Relaxed structures from a DFT study of the (100) twin boundary in monoclinic HfO2

They can include metastable forms and reference structures, such as a clean host or a free molecule. Learned potentials proposed many of the starting structures, and made any amorphous part.

One form of the boundary (24 Hf and 48 O atoms), relaxed in r2SCAN:
72
Lattice="5.1817 0 0 0 5.2949 0 0 0 30.2967" pbc="T T T"
O 1.73 1.762 0.353
O 0.861 4.41 0.353
Hf 0.217 0.87 1.393
Hf 2.373 3.518 1.393
O 3.926 2.156 2.262
O 3.847 4.804 2.262
O 1.256 2.297 2.783
O 1.335 4.944 2.783
Hf 2.808 0.934 3.651
Hf 4.965 3.582 3.651
O 4.316 0.039 4.697
O 3.456 2.687 4.697
O 1.717 0.924 5.389
O 0.873 3.571 5.389
Hf 2.378 2.643 6.442
Hf 0.213 5.29 6.442
O 3.902 1.346 7.304
O 3.871 3.994 7.304
O 1.311 1.346 7.844
O 1.28 3.994 7.844
Hf 4.968 2.643 8.706
Hf 2.804 5.29 8.706
O 4.308 0.924 9.759
O 3.464 3.571 9.759
O 1.725 0.039 10.451
O 0.865 2.687 10.451
Hf 0.217 0.934 11.497
Hf 2.374 3.582 11.497
O 3.847 2.297 12.366
O 3.926 4.944 12.366
O 1.335 2.156 12.887
O 1.256 4.804 12.887
Hf 2.808 0.87 13.755
Hf 4.964 3.518 13.755
O 4.321 1.762 14.795
O 3.452 4.41 14.795
O 1.73 0.885 15.501
O 0.861 3.533 15.501
Hf 0.217 1.777 16.542
Hf 2.373 4.425 16.542
O 3.926 0.491 17.41
O 3.847 3.139 17.41
O 1.256 0.351 17.931
O 1.335 2.998 17.931
Hf 2.808 1.713 18.799
Hf 4.965 4.361 18.799
O 4.316 2.608 19.846
O 3.456 5.256 19.846
O 1.717 1.724 20.537
O 0.873 4.371 20.537
Hf 2.378 0.005 21.591
Hf 0.213 2.652 21.591
O 3.902 1.301 22.453
O 3.871 3.949 22.453
O 1.311 1.301 22.992
O 1.28 3.949 22.992
Hf 4.968 0.005 23.854
Hf 2.804 2.652 23.854
O 4.308 1.724 24.908
O 3.464 4.371 24.908
O 1.725 2.608 25.599
O 0.865 5.256 25.599
Hf 0.217 1.713 26.646
Hf 2.374 4.361 26.646
O 3.847 0.351 27.514
O 3.926 2.998 27.514
O 1.335 0.491 28.035
O 1.256 3.139 28.035
Hf 2.808 1.777 28.903
Hf 4.964 4.425 28.903
O 4.321 0.885 29.944
O 3.452 3.533 29.944

The boundary's supercell (96 Hf and 192 O atoms), relaxed in r2SCAN:
288
Lattice="10.3634 5.2949 0 0 10.5898 0 0 0 30.2967" pbc="T T T"
O 1.728 1.764 0.352
O 0.863 4.412 0.352
O 6.045 4.412 0.352
O 1.728 7.059 0.352
O 6.91 7.059 0.352
O 0.863 9.707 0.352
O 6.045 9.707 0.352
O 6.91 12.354 0.352
Hf 0.218 0.871 1.393
Hf 2.373 3.518 1.393
Hf 0.218 6.166 1.393
Hf 5.399 6.165 1.393
Hf 2.373 8.813 1.394
Hf 7.555 8.813 1.393
Hf 5.399 11.46 1.393
Hf 7.555 14.108 1.393
O 3.925 2.156 2.262
O 3.847 4.803 2.262
O 9.029 4.803 2.262
O 3.925 7.451 2.262
O 9.107 7.451 2.262
O 3.847 10.098 2.262
O 9.029 10.098 2.262
O 9.107 12.745 2.262
O 1.256 2.297 2.782
O 1.335 4.945 2.782
O 6.516 4.945 2.782
O 1.256 7.592 2.782
O 6.438 7.592 2.783
O 1.335 10.24 2.782
O 6.517 10.239 2.782
O 6.438 12.887 2.782
Hf 4.965 3.582 3.651
Hf 2.808 6.229 3.651
Hf 7.99 6.229 3.651
Hf 4.965 8.876 3.651
Hf 10.146 8.877 3.651
Hf 2.808 11.524 3.651
Hf 7.99 11.524 3.651
Hf 10.146 14.171 3.651
O 3.459 2.685 4.699
O 4.314 5.332 4.699
O 9.496 5.332 4.699
O 3.459 7.98 4.699
O 8.64 7.979 4.699
O 4.314 10.627 4.699
O 9.496 10.627 4.699
O 8.64 13.274 4.699
O 1.715 0.926 5.388
O 0.876 3.574 5.388
O 6.058 3.574 5.388
O 1.715 6.221 5.388
O 6.897 6.221 5.388
O 0.876 8.868 5.388
O 6.058 8.868 5.388
O 6.897 11.516 5.388
Hf 2.378 2.642 6.443
Hf 0.213 5.29 6.443
Hf 5.395 5.29 6.442
Hf 2.378 7.937 6.442
Hf 7.559 7.937 6.442
Hf 0.213 10.585 6.442
Hf 5.395 10.584 6.442
Hf 7.559 13.232 6.443
O 3.871 3.993 7.305
O 3.902 6.641 7.305
O 9.083 6.641 7.305
O 3.871 9.288 7.305
O 9.053 9.288 7.305
O 3.902 11.936 7.305
O 9.083 11.936 7.305
O 9.053 14.583 7.305
O 1.311 1.346 7.844
O 1.28 3.993 7.844
O 6.462 3.993 7.844
O 1.311 6.641 7.844
O 6.493 6.641 7.844
O 1.28 9.288 7.844
O 6.462 9.288 7.844
O 6.493 11.936 7.844
Hf 4.968 2.642 8.706
Hf 2.804 5.29 8.706
Hf 7.986 5.29 8.706
Hf 4.969 7.937 8.706
Hf 10.15 7.937 8.706
Hf 2.804 10.584 8.706
Hf 7.986 10.585 8.707
Hf 10.15 13.232 8.706
O 3.466 3.572 9.761
O 4.307 6.22 9.761
O 9.489 6.22 9.761
O 3.466 8.867 9.761
O 8.648 8.867 9.76
O 4.307 11.515 9.761
O 9.489 11.515 9.76
O 8.648 14.162 9.76
O 0.867 2.685 10.451
O 1.724 5.333 10.45
O 6.906 5.333 10.451
O 0.867 7.98 10.451
O 6.049 7.98 10.451
O 1.724 10.628 10.45
O 6.906 10.628 10.451
O 6.049 13.275 10.45
Hf 0.217 0.934 11.498
Hf 2.374 3.582 11.497
Hf 0.217 6.229 11.498
Hf 5.399 6.229 11.497
Hf 2.374 8.876 11.498
Hf 7.556 8.876 11.498
Hf 5.399 11.524 11.498
Hf 7.556 14.171 11.498
O 3.847 2.296 12.366
O 3.926 4.944 12.366
O 9.108 4.944 12.366
O 3.847 7.591 12.366
O 9.029 7.591 12.366
O 3.926 10.239 12.366
O 9.107 10.238 12.366
O 9.029 12.886 12.365
O 1.335 2.156 12.887
O 1.256 4.803 12.887
O 6.438 4.803 12.887
O 1.335 7.451 12.887
O 6.516 7.451 12.887
O 1.256 10.098 12.887
O 6.438 10.098 12.887
O 6.516 12.746 12.887
Hf 4.964 3.518 13.755
Hf 2.808 6.165 13.755
Hf 7.99 6.165 13.755
Hf 4.964 8.812 13.755
Hf 10.146 8.812 13.755
Hf 2.808 11.46 13.755
Hf 7.99 11.46 13.755
Hf 10.146 14.107 13.755
O 3.453 4.411 14.796
O 8.635 4.411 14.796
O 4.32 7.058 14.796
O 9.501 7.058 14.796
O 3.453 9.706 14.796
O 8.635 9.706 14.796
O 4.32 12.353 14.796
O 9.502 12.353 14.796
O 1.729 0.884 15.501
O 0.862 3.532 15.501
O 6.044 3.532 15.501
O 1.729 6.179 15.501
O 6.911 6.179 15.501
O 0.862 8.827 15.501
O 6.044 8.827 15.501
O 6.911 11.474 15.501
Hf 0.217 1.777 16.542
Hf 2.373 4.425 16.542
Hf 7.555 4.425 16.542
Hf 0.217 7.072 16.542
Hf 5.399 7.072 16.542
Hf 2.374 9.72 16.542
Hf 7.555 9.72 16.542
Hf 5.399 12.367 16.542
O 3.847 3.139 17.41
O 3.925 5.786 17.41
O 9.107 5.787 17.41
O 3.847 8.434 17.41
O 9.029 8.434 17.41
O 3.925 11.081 17.41
O 9.107 11.081 17.41
O 9.029 13.729 17.41
O 1.335 2.999 17.931
O 1.256 5.646 17.931
O 6.438 5.646 17.931
O 1.335 8.294 17.931
O 6.517 8.294 17.931
O 1.256 10.941 17.931
O 6.438 10.941 17.931
O 6.517 13.588 17.931
Hf 2.808 1.713 18.799
Hf 4.965 4.361 18.799
Hf 2.808 7.008 18.799
Hf 7.989 7.008 18.799
Hf 4.965 9.656 18.799
Hf 10.147 9.656 18.799
Hf 7.989 12.303 18.799
Hf 10.146 14.951 18.799
O 4.315 2.61 19.846
O 3.458 5.257 19.846
O 8.64 5.257 19.846
O 4.315 7.904 19.846
O 9.497 7.905 19.846
O 3.458 10.552 19.846
O 8.64 10.552 19.846
O 9.497 13.199 19.846
O 1.716 1.722 20.536
O 0.875 4.37 20.536
O 6.057 4.37 20.536
O 1.716 7.017 20.536
O 6.898 7.018 20.536
O 0.875 9.665 20.536
O 6.057 9.665 20.536
O 6.898 12.312 20.536
Hf 0.213 2.653 21.59
Hf 2.377 5.3 21.59
Hf 7.559 5.3 21.59
Hf 0.213 7.948 21.59
Hf 5.395 7.948 21.591
Hf 2.377 10.595 21.59
Hf 7.559 10.595 21.59
Hf 5.395 13.243 21.59
O 3.871 3.949 22.453
O 3.902 6.597 22.453
O 9.083 6.596 22.453
O 3.871 9.244 22.453
O 9.053 9.244 22.453
O 3.902 11.892 22.453
O 9.084 11.891 22.453
O 9.052 14.539 22.453
O 1.311 1.302 22.992
O 1.28 3.949 22.992
O 6.462 3.949 22.992
O 1.311 6.597 22.992
O 6.492 6.597 22.992
O 1.28 9.244 22.992
O 6.462 9.244 22.992
O 6.492 11.892 22.992
Hf 2.804 2.653 23.854
Hf 4.968 5.3 23.854
Hf 10.15 5.3 23.854
Hf 2.804 7.948 23.854
Hf 7.986 7.948 23.854
Hf 4.968 10.595 23.855
Hf 10.15 10.595 23.854
Hf 7.986 13.243 23.854
O 3.467 4.369 24.909
O 4.306 7.016 24.909
O 9.488 7.016 24.909
O 3.466 9.664 24.909
O 8.649 9.664 24.909
O 4.306 12.311 24.909
O 9.487 12.311 24.909
O 8.649 14.959 24.909
O 1.723 2.611 25.598
O 0.868 5.258 25.598
O 6.049 5.258 25.598
O 1.723 7.905 25.598
O 6.905 7.905 25.598
O 0.868 10.553 25.598
O 6.05 10.553 25.598
O 6.905 13.2 25.598
Hf 0.217 1.713 26.645
Hf 2.374 4.361 26.646
Hf 7.555 4.361 26.645
Hf 0.217 7.008 26.645
Hf 5.399 7.008 26.646
Hf 2.374 9.656 26.646
Hf 7.555 9.656 26.645
Hf 5.399 12.303 26.646
O 3.926 2.998 27.514
O 3.847 5.645 27.514
O 9.028 5.645 27.515
O 3.925 8.293 27.514
O 9.107 8.292 27.515
O 3.847 10.94 27.514
O 9.029 10.94 27.514
O 9.107 13.587 27.515
O 1.256 3.139 28.034
O 1.334 5.787 28.034
O 6.516 5.787 28.035
O 1.256 8.434 28.034
O 6.438 8.434 28.034
O 1.335 11.082 28.034
O 6.516 11.082 28.034
O 6.438 13.729 28.035
Hf 2.808 1.777 28.903
Hf 4.964 4.424 28.903
Hf 2.808 7.072 28.904
Hf 7.99 7.072 28.903
Hf 4.964 9.719 28.904
Hf 10.146 9.719 28.903
Hf 7.99 12.367 28.903
Hf 10.146 15.014 28.903
O 3.454 3.531 29.945
O 4.318 6.178 29.945
O 9.5 6.178 29.945
O 3.454 8.826 29.945
O 8.636 8.825 29.945
O 4.319 11.473 29.945
O 9.5 11.473 29.945
O 8.636 14.12 29.945

The cleaved cell (24 Hf and 48 O atoms), relaxed in r2SCAN:
72
Lattice="5.1817 0 0 0 5.2949 0 0 0 43.2967" pbc="T T F"
O 0.942 1.689 6.932
O 1.652 4.336 6.932
Hf 0.368 0.095 7.955
Hf 2.226 2.743 7.955
O 3.823 1.447 8.715
O 3.953 4.094 8.715
O 1.326 1.265 9.394
O 1.268 3.912 9.394
Hf 2.852 0.003 10.158
Hf 4.924 2.651 10.158
O 4.324 0.901 11.196
O 3.452 3.549 11.196
O 1.748 0.027 11.916
O 0.846 2.674 11.916
Hf 0.231 0.914 12.949
Hf 2.363 3.562 12.949
O 3.843 2.274 13.811
O 3.933 4.922 13.811
O 1.335 2.132 14.341
O 1.259 4.78 14.341
Hf 2.814 0.847 15.202
Hf 4.962 3.495 15.202
O 4.323 1.74 16.243
O 3.453 4.387 16.243
O 1.733 0.864 16.95
O 0.861 3.511 16.95
Hf 0.22 1.755 17.99
Hf 2.374 4.403 17.99
O 3.928 0.469 18.858
O 3.848 3.117 18.858
O 1.258 0.329 19.379
O 1.337 2.977 19.379
Hf 2.81 1.691 20.247
Hf 4.966 4.339 20.247
O 4.318 2.586 21.293
O 3.458 5.234 21.293
O 1.719 1.702 21.985
O 0.875 4.349 21.985
Hf 0.216 2.631 23.038
Hf 2.379 5.278 23.038
O 3.903 1.279 23.9
O 3.873 3.927 23.9
O 1.313 1.279 24.44
O 1.282 3.927 24.44
Hf 2.807 2.63 25.302
Hf 4.969 5.278 25.302
O 4.31 1.701 26.355
O 3.465 4.349 26.355
O 1.727 2.586 27.046
O 0.867 5.233 27.046
Hf 0.223 1.689 28.093
Hf 2.372 4.337 28.093
O 3.851 0.325 28.957
O 3.925 2.973 28.957
O 1.342 0.468 29.483
O 1.253 3.116 29.483
Hf 2.823 1.755 30.347
Hf 4.953 4.402 30.347
O 4.339 0.867 31.381
O 3.437 3.514 31.381
O 1.732 1.742 32.1
O 0.862 4.389 32.1
Hf 0.261 0.843 33.139
Hf 2.333 3.491 33.139
O 3.917 2.105 33.903
O 3.859 4.752 33.903
O 1.232 2.286 34.582
O 1.362 4.934 34.582
Hf 2.959 0.934 35.341
Hf 4.817 3.582 35.341
O 3.534 2.528 36.365
O 4.242 5.175 36.365
